Relaxed surfaces of BaYFeCuO5 (P4mm)

Miller indices refer to the conventional cell with roughly a = 3.9 Å, c = 7.7 Å. A slab's termination, or an adsorbate's site, needn't be the most stable one. Unless it was free, the lattice is the bulk crystal's, which may come from another functional.

A (101) slab (8 Ba, 8 Cu, 8 Fe, 40 O and 8 Y atoms), relaxed in r2SCAN+U with the first 26 atoms held:
72
Lattice="7.7182 0 0 0 8.6839 0 0 0 29.6284" pbc="T T F"
O 1.93 5.798 12.588
O 5.789 5.798 12.588
Y 0 7.029 13.198
Y 3.859 7.029 13.198
O 1.93 2.815 13.262
O 5.789 2.815 13.262
O 1.93 8.333 13.845
O 5.789 8.333 13.845
Fe 1.93 4.473 14.085
Fe 5.789 4.473 14.085
O 0 4.941 14.316
O 3.859 4.941 14.316
Ba 0 1.602 14.814
Ba 3.859 1.602 14.814
O 0 7.475 15.574
O 3.859 7.475 15.574
Cu 1.93 7.634 15.652
Cu 5.789 7.634 15.652
O 1.93 4.083 16.045
O 5.789 4.083 16.045
O 1.93 1.1 16.719
O 5.789 1.1 16.719
Y 0 5.314 16.656
Y 3.859 5.314 16.656
O 1.93 6.618 17.302
O 5.789 6.618 17.302
Ba 0 5.333 8.191
O 0 2.333 8.631
O 3.859 2.107 8.702
Cu 1.957 2.479 8.861
Cu 5.761 2.479 8.861
O 1.867 7.672 9.216
O 5.851 7.672 9.216
O 1.805 4.584 9.726
O 5.913 4.584 9.726
Y 3.859 0.08 9.791
Y 0 0.17 9.86
O 1.907 1.501 10.514
O 5.811 1.501 10.514
Fe 1.96 6.259 10.571
Fe 5.758 6.259 10.571
O 0 6.657 10.858
O 3.859 6.651 10.889
Ba 3.859 3.476 11.263
Ba 0 3.429 11.43
O 0 0.512 12.14
O 3.859 0.494 12.088
Cu 1.937 0.723 12.243
Cu 5.781 0.723 12.243
Fe 1.906 2.755 17.511
Fe 5.812 2.755 17.511
O 3.859 3.244 17.76
O 0 3.26 17.806
Ba 3.859 8.586 18.254
Ba 0 8.497 18.472
O 0 5.765 18.986
O 3.859 5.826 19.037
Cu 1.921 5.865 19.12
Cu 5.798 5.865 19.12
O 1.929 2.296 19.416
O 5.79 2.296 19.415
Y 3.859 3.581 19.998
Y 0 3.74 20.102
O 2.093 8.201 20.343
O 5.625 8.201 20.343
O 2.02 4.762 20.709
O 5.698 4.762 20.709
Fe 1.928 1.223 20.963
Fe 5.791 1.223 20.963
O 0 1.703 21.323
O 3.86 1.71 21.396
Ba 3.859 6.758 21.544

A (101) slab (8 Ba, 8 Cu, 8 Fe, 40 O and 8 Y atoms), relaxed in r2SCAN+U with the first 26 atoms held:
72
Lattice="7.7182 0 0 0 8.6839 0 0 0 29.2359" pbc="T T F"
O 1.93 3.079 12.615
O 5.789 3.079 12.615
Fe 1.93 7.903 12.854
Fe 5.789 7.903 12.854
O 0 8.371 13.086
O 3.859 8.371 13.086
Ba 0 5.032 13.583
Ba 3.859 5.032 13.583
O 0 2.222 14.343
O 3.859 2.222 14.343
Cu 1.93 2.38 14.422
Cu 5.789 2.38 14.422
O 1.93 7.513 14.814
O 5.789 7.513 14.814
Y 0 0.06 15.425
Y 3.859 0.06 15.425
O 1.93 4.53 15.488
O 5.789 4.53 15.488
O 1.93 1.364 16.072
O 5.789 1.364 16.072
Fe 1.93 6.188 16.311
Fe 5.789 6.188 16.311
O 0 6.656 16.543
O 3.859 6.656 16.543
Ba 0 3.317 17.041
Ba 3.859 3.317 17.041
O 1.93 2.356 8.072
O 5.789 2.356 8.072
Y 0 3.305 8.682
Y 3.859 3.305 8.682
O 1.93 7.884 8.751
O 5.789 7.884 8.751
Fe 1.93 0.875 9.269
Fe 5.789 0.875 9.269
O 1.93 4.776 9.265
O 5.789 4.776 9.265
O 0 1.328 9.68
O 3.859 1.328 9.68
Ba 0 6.757 9.977
Ba 3.859 6.757 9.977
O 0 3.889 10.907
O 3.859 3.889 10.907
Cu 1.93 4.104 10.993
Cu 5.789 4.104 10.993
O 1.93 0.55 11.398
O 5.789 0.55 11.398
Y 0 1.698 11.947
Y 3.859 1.698 11.947
O 1.93 6.217 12.101
O 5.789 6.217 12.101
O 0 0.518 17.834
O 3.859 0.518 17.834
Cu 1.93 0.582 17.807
Cu 5.789 0.582 17.807
O 1.93 5.732 18.284
O 5.789 5.732 18.284
Y 0 7.005 18.96
Y 3.859 7.005 18.96
O 1.93 2.779 19.175
O 5.789 2.779 19.175
O 1.93 8.323 19.437
O 5.789 8.323 19.437
Fe 1.93 4.535 19.747
Fe 5.789 4.535 19.747
O 0 4.786 20.08
O 3.859 4.786 20.08
Ba 0 1.444 20.378
Ba 3.859 1.444 20.378
O 0 7.621 21.223
O 3.859 7.621 21.223
Cu 1.93 7.457 21.386
Cu 5.789 7.457 21.386

A (102) slab (8 Ba, 8 Cu, 8 Fe, 40 O and 8 Y atoms), relaxed in r2SCAN+U with the first 30 atoms held:
72
Lattice="7.7182 0 0 3.8591 10.9585 0 0 0 26.3132" pbc="T T F"
O 3.859 2.44 11.564
O 7.718 2.44 11.564
Cu 1.93 2.565 11.689
Cu 5.789 2.565 11.689
Ba 3.859 5.347 11.73
Ba 7.718 5.347 11.73
Y 3.859 0.048 11.909
Y 7.718 0.048 11.909
Fe 5.789 8.301 11.943
Fe 9.648 8.301 11.943
O 3.859 8.672 12.311
O 7.718 8.672 12.311
O 1.93 1.081 12.934
O 5.789 1.081 12.934
O 1.93 4.269 13.379
O 5.789 4.269 13.379
O 5.789 7.313 13.681
O 9.648 7.313 13.681
O 3.859 10.68 14.304
O 7.718 10.68 14.304
Cu 5.789 10.806 14.428
Cu 9.648 10.806 14.428
Ba 3.859 2.629 14.47
Ba 7.718 2.629 14.47
Y 3.859 8.288 14.648
Y 7.718 8.288 14.648
Fe 5.789 5.583 14.683
Fe 9.648 5.583 14.683
O 3.859 5.954 15.05
O 7.718 5.954 15.05
O 5.789 9.507 8.135
O 9.648 9.507 8.135
O 1.93 1.893 8.455
O 5.789 1.893 8.455
O 3.859 5.1 8.756
O 7.718 5.1 8.756
Ba 3.859 8.153 8.846
Ba 7.718 8.153 8.846
Cu 1.93 5.179 9.007
Cu 5.789 5.179 9.007
Fe 1.93 0.058 9.138
Fe 5.789 0.058 9.138
Y 3.859 2.662 9.188
Y 7.718 2.662 9.188
O 3.859 0.388 9.66
O 7.718 0.388 9.66
O 1.93 3.897 10.391
O 5.789 3.897 10.391
O 5.789 6.994 10.624
O 9.648 6.994 10.624
O 5.789 10.053 11.066
O 9.648 10.053 11.066
O 5.789 9.37 15.786
O 9.648 9.37 15.786
O 1.93 4.368 16.229
O 5.789 4.368 16.229
O 1.93 1.431 16.564
O 5.789 1.431 16.564
O 3.859 8.012 17.035
O 7.718 8.012 17.035
Cu 5.789 7.955 17.136
Cu 9.648 7.955 17.135
Ba 3.859 10.758 17.131
Ba 7.718 10.758 17.131
Y 3.859 5.621 17.349
Y 7.718 5.621 17.349
Fe 1.93 3.025 17.504
Fe 5.789 3.025 17.504
O 3.859 3.315 18.013
O 7.718 3.315 18.013
O 5.789 6.354 18.131
O 9.648 6.354 18.131

A (103) slab (10 Ba, 10 Cu, 10 Fe, 50 O and 10 Y atoms, net moment 0.2 μB), relaxed in r2SCAN+U with the first 36 atoms held:
90
Lattice="7.7182 0 0 0 13.9482 0 0 0 27.6515" pbc="T T F"
O 0 10.55 12.022
O 3.859 10.55 12.022
Y 0 12.918 12.086
Y 3.859 12.918 12.086
O 0 1.383 12.218
O 3.859 1.383 12.218
O 1.93 6.023 12.205
O 5.789 6.023 12.205
Cu 1.93 1.482 12.365
Cu 5.789 1.482 12.365
Ba 0 4.201 12.952
Ba 3.859 4.201 12.952
O 1.93 8.948 13.098
O 5.789 8.948 13.098
O 1.93 13.73 13.294
O 5.789 13.73 13.294
Fe 1.93 7.056 13.741
Fe 5.789 7.056 13.741
O 0 7.347 14.174
O 3.859 7.347 14.174
Y 0 9.715 14.239
Y 3.859 9.715 14.239
O 1.93 2.82 14.357
O 5.789 2.82 14.357
O 0 12.128 14.371
O 3.859 12.128 14.371
Cu 1.93 12.227 14.517
Cu 5.789 12.227 14.517
Ba 0 0.997 15.104
Ba 3.859 0.997 15.104
O 1.93 5.745 15.25
O 5.789 5.745 15.25
O 1.93 10.527 15.447
O 5.789 10.527 15.447
Fe 1.93 3.853 15.894
Fe 5.789 3.853 15.894
O 1.93 12.301 8.039
O 5.789 12.301 8.039
Ba 0 10.987 8.791
Ba 3.859 10.987 8.791
O 1.93 1.55 9.03
O 5.789 1.55 9.029
Fe 1.93 13.597 9.314
Fe 5.789 13.597 9.314
O 0 13.727 9.917
O 3.859 13.727 9.917
Y 0 2.129 9.965
Y 3.859 2.129 9.965
O 0 4.636 9.991
O 3.859 4.636 9.991
O 1.93 9.123 10.071
O 5.789 9.124 10.07
Cu 1.93 4.59 10.188
Cu 5.789 4.591 10.188
Ba 0 7.427 10.874
Ba 3.859 7.427 10.874
O 1.93 12.122 10.976
O 5.789 12.123 10.976
O 1.93 3.051 11.332
O 5.789 3.051 11.331
Fe 1.93 10.251 11.56
Fe 5.789 10.251 11.561
O -0.001 4.107 16.345
O 3.86 4.107 16.345
Y 3.861 6.541 16.472
Y 7.716 6.541 16.472
O 0.002 9.021 16.52
O 3.858 9.021 16.52
Cu 1.93 8.958 16.669
Cu 5.789 8.957 16.668
O 1.93 13.352 16.83
O 5.789 13.351 16.832
O 1.93 2.35 17.174
O 5.789 2.347 17.17
Ba 0 11.681 17.155
Ba 3.859 11.681 17.155
O 1.93 7.271 17.525
O 5.789 7.277 17.526
Fe 1.93 0.766 18.116
Fe 5.789 0.766 18.117
Y 3.862 3.413 18.535
Y 7.715 3.413 18.535
O 0.01 5.692 18.597
O 3.849 5.692 18.597
O 0 0.887 18.654
O 3.859 0.887 18.654
Cu 1.93 5.791 18.759
Cu 5.789 5.797 18.776
O 1.93 4.017 19.41
O 5.789 4.002 19.41

A (001) slab (4 Ba, 4 Cu, 4 Fe, 20 O and 4 Y atoms, net moment 0.8 μB), relaxed in r2SCAN+U with the first 12 atoms held:
36
Lattice="5.4576 0 0 0 5.4576 0 0 0 29.355" pbc="T T F"
Y 0 0 12.043
Y 2.729 2.729 12.043
O 1.364 1.364 13.499
O 4.093 1.364 13.499
O 1.364 4.093 13.499
O 4.093 4.093 13.499
Cu 2.729 0 13.676
Cu 0 2.729 13.676
Ba 0 0 15.679
Ba 2.729 2.729 15.679
O 2.729 0 16.076
O 0 2.729 16.076
O 0 2.729 8.128
O 2.729 0 8.232
Ba 0 0 8.353
Ba 2.729 2.729 8.353
Fe 0 2.729 10.071
Fe 2.729 0 10.155
O 1.383 1.345 10.597
O 4.074 1.345 10.597
O 1.383 4.112 10.597
O 4.074 4.112 10.597
Fe 2.729 0 17.938
Fe 0 2.729 17.937
O 1.364 1.364 18.414
O 4.093 1.364 18.414
O 1.364 4.093 18.414
O 4.093 4.093 18.414
Y 0 0 19.875
Y 2.729 2.729 19.875
O 1.365 1.364 21.19
O 4.093 1.364 21.19
O 1.365 4.093 21.19
O 4.093 4.093 21.19
Cu 2.729 0 21.51
Cu 0 2.729 21.511

A (100) slab (12 Ba, 12 Cu, 12 Fe, 60 O and 12 Y atoms), relaxed in r2SCAN+U with the first 56 atoms held:
108
Lattice="7.7182 0 0 0 15.5586 0 0 0 27.3774" pbc="T T F"
O 1.93 0.149 11.759
O 5.789 0.149 11.759
Fe 1.93 2 11.759
Fe 5.789 2 11.759
O 0 2.522 11.759
O 3.859 2.522 11.759
O 0 5.352 11.759
O 3.859 5.352 11.759
Cu 1.93 5.528 11.759
Cu 5.789 5.528 11.759
O 1.93 7.928 11.759
O 5.789 7.928 11.759
Fe 1.93 9.779 11.759
Fe 5.789 9.779 11.759
O 0 10.301 11.759
O 3.859 10.301 11.759
O 0 13.131 11.759
O 3.859 13.131 11.759
Cu 1.93 13.307 11.759
Cu 5.789 13.307 11.759
O 1.93 2.522 13.689
O 5.789 2.522 13.689
Y 0 3.896 13.689
Y 3.859 3.896 13.689
O 1.93 5.352 13.689
O 5.789 5.352 13.689
Ba 0 7.532 13.689
Ba 3.859 7.532 13.689
O 1.93 10.301 13.689
O 5.789 10.301 13.689
Y 0 11.675 13.689
Y 3.859 11.675 13.689
O 1.93 13.131 13.689
O 5.789 13.131 13.689
Ba 0 15.311 13.689
Ba 3.859 15.311 13.689
O 1.93 0.149 15.618
O 5.789 0.149 15.618
Fe 1.93 2 15.618
Fe 5.789 2 15.618
O 0 2.522 15.618
O 3.859 2.522 15.618
O 0 5.352 15.618
O 3.859 5.352 15.618
Cu 1.93 5.528 15.618
Cu 5.789 5.528 15.618
O 1.93 7.928 15.618
O 5.789 7.928 15.618
Fe 1.93 9.779 15.618
Fe 5.789 9.779 15.618
O 0 10.301 15.618
O 3.859 10.301 15.618
O 0 13.131 15.618
O 3.859 13.131 15.618
Cu 1.93 13.307 15.618
Cu 5.789 13.307 15.618
O 0 2.641 7.945
O 3.859 2.641 7.945
Cu 1.93 5.652 7.947
Cu 5.789 5.652 7.947
O 0 5.752 8.013
O 3.859 5.752 8.013
Fe 1.93 2.096 8.053
Fe 5.789 2.096 8.053
O 1.93 0.328 8.159
O 5.789 0.328 8.159
Ba 0 15.232 9.642
Ba 3.859 15.232 9.642
Y 0 3.975 9.785
Y 3.859 3.975 9.785
O 1.93 10.15 9.829
O 5.789 10.15 9.829
O 1.93 12.95 9.846
O 5.789 12.95 9.846
O 1.93 2.759 9.906
O 5.789 2.759 9.906
O 1.93 5.574 9.857
O 5.789 5.574 9.857
Ba 0 7.675 9.868
Ba 3.859 7.675 9.868
Y 0 11.637 10.018
Y 3.859 11.637 10.018
Y 0 3.858 17.359
Y 3.859 3.858 17.359
O 1.93 2.37 17.548
O 5.789 2.37 17.548
O 1.93 5.171 17.532
O 5.789 5.171 17.532
O 1.93 10.538 17.471
O 5.789 10.538 17.471
O 1.93 13.354 17.52
O 5.789 13.354 17.52
Ba 0 15.454 17.509
Ba 3.859 15.454 17.509
Y 0 11.754 17.592
Y 3.859 11.754 17.592
Ba 0 7.453 17.735
Ba 3.859 7.453 17.735
O 1.93 8.107 19.218
O 5.789 8.108 19.218
Fe 1.93 9.876 19.325
Fe 5.789 9.875 19.325
O 0 10.42 19.433
O 3.859 10.42 19.433
Cu 1.93 13.431 19.43
Cu 5.789 13.431 19.43
O 0 13.531 19.365
O 3.859 13.531 19.365
